Relaxed structures from a DFT study of these cases:
- cleavage on the (311) plane of MgO (Fm-3m)
- the (311) surface of MgO (Fm-3m)

They can include metastable forms, forms that only their symmetry keeps from distorting, and reference structures, such as a clean host or a free molecule. Many lattices were held, and may come from another functional. Learned potentials proposed many of the starting structures, and made any amorphous part.

A slab (13 Mg and 13 O atoms), relaxed in r2SCAN with the first 6 atoms held:
26
Lattice="2.9665 0 0 1.4832 4.9193 0 0 0 28.3" pbc="T T F"
Mg 1.483 1.342 12.575
O 2.966 2.683 13.207
Mg 1.483 4.025 13.839
O 1.483 0.447 14.472
Mg 2.966 1.789 15.104
O 1.483 3.13 15.737
Mg 2.966 2.915 6.234
O 1.483 4.067 6.882
Mg 1.483 0.447 7.519
O 2.966 1.81 8.029
Mg 1.483 3.148 8.779
O 2.966 4.488 9.375
Mg 2.966 0.892 10.053
O 1.483 2.239 10.619
Mg 2.966 3.578 11.332
O 0 0.001 11.889
Mg 2.966 4.461 16.423
O 2.966 0.885 16.978
Mg 1.483 2.224 17.691
O 2.966 3.56 18.253
Mg 1.483 4.88 18.932
O 1.483 1.306 19.521
Mg 2.966 2.619 20.332
O 1.483 3.986 20.761
Mg 1.483 0.299 21.454
O 2.966 1.481 21.977

A slab (13 Mg and 13 O atoms, net moment 1.2 μB), relaxed in r2SCAN with the first 6 atoms held:
26
Lattice="2.9665 0 0 1.4832 4.9193 0 0 0 28.3" pbc="T T F"
O 2.966 2.683 12.575
Mg 1.483 4.025 13.207
O 1.483 0.447 13.839
Mg 2.966 1.789 14.472
O 1.483 3.13 15.104
Mg 2.966 4.472 15.737
O 1.483 4.378 6.365
Mg 1.483 0.599 6.887
O 2.966 1.811 7.543
Mg 1.483 3.178 8.025
O 2.966 4.498 8.784
Mg 2.966 0.92 9.394
O 1.483 2.251 10.054
Mg 2.966 3.587 10.63
O 2.966 0.007 11.331
Mg 1.483 1.351 11.898
O 2.966 0.893 16.412
Mg 1.483 2.235 16.982
O 2.966 3.575 17.683
Mg 2.966 0.003 18.259
O 1.483 1.328 18.926
Mg 2.966 2.668 19.53
O 1.483 4.007 20.267
Mg 1.483 0.449 20.791
O 2.966 1.749 21.414
Mg 1.483 2.91 22.075

A slab (26 Mg and 26 O atoms, net moment 2.5 μB), relaxed in r2SCAN with the first 12 atoms held:
52
Lattice="1.4832 4.9193 0 -5.9329 0 0 0 0 28.3" pbc="T T F"
Mg -4.45 1.342 12.575
Mg -1.483 1.342 12.575
O -2.966 2.683 13.207
O 0 2.683 13.207
Mg -4.45 4.025 13.839
Mg -1.483 4.025 13.839
O -4.45 0.447 14.472
O -1.483 0.447 14.472
Mg -2.966 1.789 15.104
Mg 0 1.789 15.104
O -4.45 3.13 15.737
O -1.483 3.13 15.737
Mg -2.966 2.904 6.237
Mg 0 2.904 6.237
O -4.45 4.064 6.897
O -1.483 4.064 6.897
Mg -4.45 0.445 7.521
Mg -1.483 0.445 7.521
O -2.966 1.807 8.044
O 0 1.807 8.044
Mg -4.45 3.145 8.781
Mg -1.483 3.145 8.781
O -2.966 4.486 9.386
O 0 4.486 9.386
Mg -2.966 0.891 10.053
Mg 0 0.891 10.053
O -4.45 2.239 10.628
O -1.483 2.239 10.628
Mg -2.966 3.579 11.33
Mg 0 3.579 11.33
O -2.966 0.001 11.899
O 0 0.001 11.899
Mg -2.966 4.463 16.414
Mg 0 4.463 16.414
O -2.966 0.887 16.981
O 0 0.887 16.981
Mg -4.45 2.227 17.681
Mg -1.483 2.227 17.681
O -2.966 3.563 18.257
O 0 3.563 18.257
Mg -4.45 4.894 18.917
Mg -1.483 4.894 18.917
O -4.45 1.316 19.527
O -1.483 1.316 19.527
Mg -2.966 2.636 20.286
Mg 0 2.636 20.286
O -4.45 4.003 20.769
O -1.483 4.003 20.769
Mg -4.45 0.296 21.424
Mg -1.483 0.296 21.424
O -2.966 1.436 21.946
O 0 1.436 21.946

A slab (26 Mg and 26 O atoms), relaxed in r2SCAN with the first 14 atoms held:
52
Lattice="2.9665 0 0 0 9.8386 0 0 0 28.9" pbc="T T F"
Mg 1.483 1.342 12.574
Mg 0 6.261 12.574
O 0 2.683 13.207
O 1.483 7.602 13.207
Mg 1.483 4.025 13.839
Mg 0 8.944 13.839
O 1.483 0.447 14.472
O 0 5.366 14.472
Mg 0 1.789 15.104
Mg 1.483 6.708 15.104
O 1.483 3.13 15.737
O 0 8.05 15.737
Mg 0 4.472 16.369
Mg 1.483 9.391 16.369
O 0 6.459 5.81
Mg 1.483 7.641 6.086
O 0 9.069 6.881
Mg 1.483 0.455 7.478
Mg 0 5.716 7.506
O 0 1.807 8.148
O 1.483 6.784 8.277
Mg 0 8.143 8.742
Mg 1.483 3.029 8.788
O 0 4.462 9.201
O 1.483 9.426 9.449
Mg 0 0.884 10.041
Mg 1.483 5.855 10.032
O 1.483 2.262 10.684
O 0 7.149 10.715
Mg 0 3.566 11.307
Mg 1.483 8.495 11.306
O 1.483 4.904 11.902
O 0 0.012 11.952
O 0 0.882 16.992
O 1.483 5.829 17.041
Mg 1.483 2.238 17.637
Mg 0 7.167 17.637
O 0 3.584 18.229
O 1.483 8.471 18.259
Mg 0 0.01 18.903
Mg 1.483 4.878 18.911
O 1.483 1.307 19.494
O 0 6.27 19.742
Mg 0 2.59 20.202
Mg 1.483 7.704 20.155
O 1.483 3.948 20.666
O 0 8.926 20.796
Mg 0 5.017 21.438
Mg 1.483 0.44 21.466
O 0 1.664 22.062
Mg 1.483 3.092 22.858
O 0 4.274 23.133

A slab (26 Mg and 26 O atoms), relaxed in r2SCAN with the first 12 atoms held:
52
Lattice="2.9665 0 0 0 9.8386 0 0 0 28.3" pbc="T T F"
Mg 1.483 1.342 12.575
Mg 2.966 6.261 12.575
O 2.966 2.683 13.207
O 1.483 7.603 13.207
Mg 1.483 4.025 13.839
Mg 2.966 8.944 13.839
O 1.483 0.447 14.472
O 2.966 5.367 14.472
Mg 2.966 1.789 15.104
Mg 1.483 6.708 15.104
O 1.483 3.13 15.737
O 2.966 8.05 15.737
Mg 2.966 2.916 6.232
Mg 1.483 7.835 6.232
O 1.483 4.07 6.882
O 2.966 8.989 6.882
Mg 1.483 0.449 7.518
Mg 2.966 5.369 7.518
O 2.966 1.813 8.023
O 1.483 6.732 8.023
Mg 1.483 3.15 8.777
Mg 2.966 8.069 8.777
O 2.966 4.489 9.372
O 1.483 9.409 9.372
Mg 2.966 0.892 10.053
Mg 1.483 5.811 10.053
O 1.483 2.24 10.616
O 2.966 7.159 10.616
Mg 2.966 3.579 11.333
Mg 1.483 8.498 11.333
O 2.966 0.002 11.886
O 1.483 4.921 11.886
Mg 2.966 4.461 16.426
Mg 1.483 9.38 16.426
O 2.966 0.885 16.978
O 1.483 5.804 16.978
Mg 1.483 2.222 17.694
Mg 2.966 7.141 17.694
O 2.966 3.558 18.254
O 1.483 8.477 18.254
Mg 1.483 4.875 18.936
Mg 2.966 9.795 18.936
O 1.483 1.3 19.523
O 2.966 6.22 19.523
Mg 2.966 2.607 20.337
Mg 1.483 7.527 20.337
O 1.483 3.977 20.764
O 2.966 8.896 20.764
Mg 1.483 0.288 21.462
Mg 2.966 5.208 21.462
O 2.966 1.457 21.972
O 1.483 6.376 21.972

A slab (26 Mg and 26 O atoms, net moment 2 μB), relaxed in r2SCAN with the first 12 atoms held:
52
Lattice="2.9665 0 0 0 9.8386 0 0 0 28.3" pbc="T T F"
Mg 1.483 1.342 12.575
Mg 2.966 6.261 12.575
O 2.966 2.683 13.207
O 1.483 7.603 13.207
Mg 1.483 4.025 13.839
Mg 2.966 8.944 13.839
O 1.483 0.447 14.472
O 2.966 5.367 14.472
Mg 2.966 1.789 15.104
Mg 1.483 6.708 15.104
O 1.483 3.13 15.737
O 2.966 8.05 15.737
Mg 2.966 2.903 6.234
Mg 1.483 7.823 6.234
O 1.483 4.06 6.898
O 2.966 8.979 6.898
Mg 1.483 0.442 7.521
Mg 2.966 5.362 7.521
O 2.966 1.804 8.047
O 1.483 6.723 8.047
Mg 1.483 3.142 8.781
Mg 2.966 8.061 8.781
O 2.966 4.483 9.387
O 1.483 9.403 9.387
Mg 2.966 0.89 10.052
Mg 1.483 5.809 10.052
O 1.483 2.237 10.63
O 2.966 7.156 10.63
Mg 2.966 3.579 11.328
Mg 1.483 8.498 11.328
O 2.966 0.001 11.901
O 1.483 4.92 11.901
Mg 2.966 4.463 16.411
Mg 1.483 9.382 16.411
O 2.966 0.887 16.982
O 1.483 5.807 16.982
Mg 1.483 2.229 17.677
Mg 2.966 7.148 17.677
O 2.966 3.565 18.26
O 1.483 8.484 18.26
Mg 1.483 4.898 18.915
Mg 2.966 9.817 18.915
O 1.483 1.319 19.525
O 2.966 6.239 19.525
Mg 2.966 2.638 20.28
Mg 1.483 7.558 20.28
O 1.483 4.005 20.769
O 2.966 8.925 20.769
Mg 1.483 0.299 21.417
Mg 2.966 5.218 21.417
O 2.966 1.438 21.943
O 1.483 6.357 21.943

A slab (26 Mg and 26 O atoms), relaxed in r2SCAN with the first 14 atoms held:
52
Lattice="1.4832 4.9193 0 -5.9329 0 0 0 0 28.9" pbc="T T F"
Mg -4.45 1.342 12.575
Mg -1.483 1.342 12.575
O -2.966 2.683 13.207
O 0 2.683 13.207
Mg -4.45 4.025 13.839
Mg -1.483 4.025 13.839
O -4.45 0.447 14.472
O -1.483 0.447 14.472
Mg -2.966 1.789 15.104
Mg 0 1.789 15.104
O -4.45 3.13 15.737
O -1.483 3.13 15.737
Mg -2.966 4.472 16.369
Mg 0 4.472 16.369
Mg -2.943 3.099 6.442
O -4.384 4.189 6.903
O -1.538 4.245 6.891
Mg -1.444 0.368 7.504
Mg -4.483 0.52 7.634
O -2.95 1.861 7.972
O -0.009 1.768 8.212
Mg -1.423 3.143 8.722
Mg -4.503 3.159 8.733
O -2.947 4.485 9.442
O -0.011 4.484 9.422
Mg -2.956 0.893 10.072
Mg -0.005 0.901 10.059
O -4.435 2.242 10.661
O -1.492 2.236 10.67
Mg -2.963 3.579 11.298
Mg 0 3.576 11.308
O -0.001 0.003 11.945
O -2.963 0.001 11.95
O -2.97 0.893 16.994
O 0.001 0.891 16.999
Mg -4.45 2.237 17.636
Mg -1.487 2.235 17.646
O -2.957 3.578 18.274
O -0.015 3.571 18.283
Mg -2.977 0.001 18.872
Mg -4.444 4.912 18.885
O -4.439 1.329 19.522
O -1.503 1.329 19.502
Mg -3.027 2.67 20.222
Mg 0.054 2.654 20.211
O -4.441 4.045 20.732
O -1.5 3.952 20.972
Mg -1.45 0.374 21.31
Mg -4.488 0.526 21.44
O -0.065 1.625 22.041
O -2.912 1.569 22.053
Mg -1.506 2.714 22.502
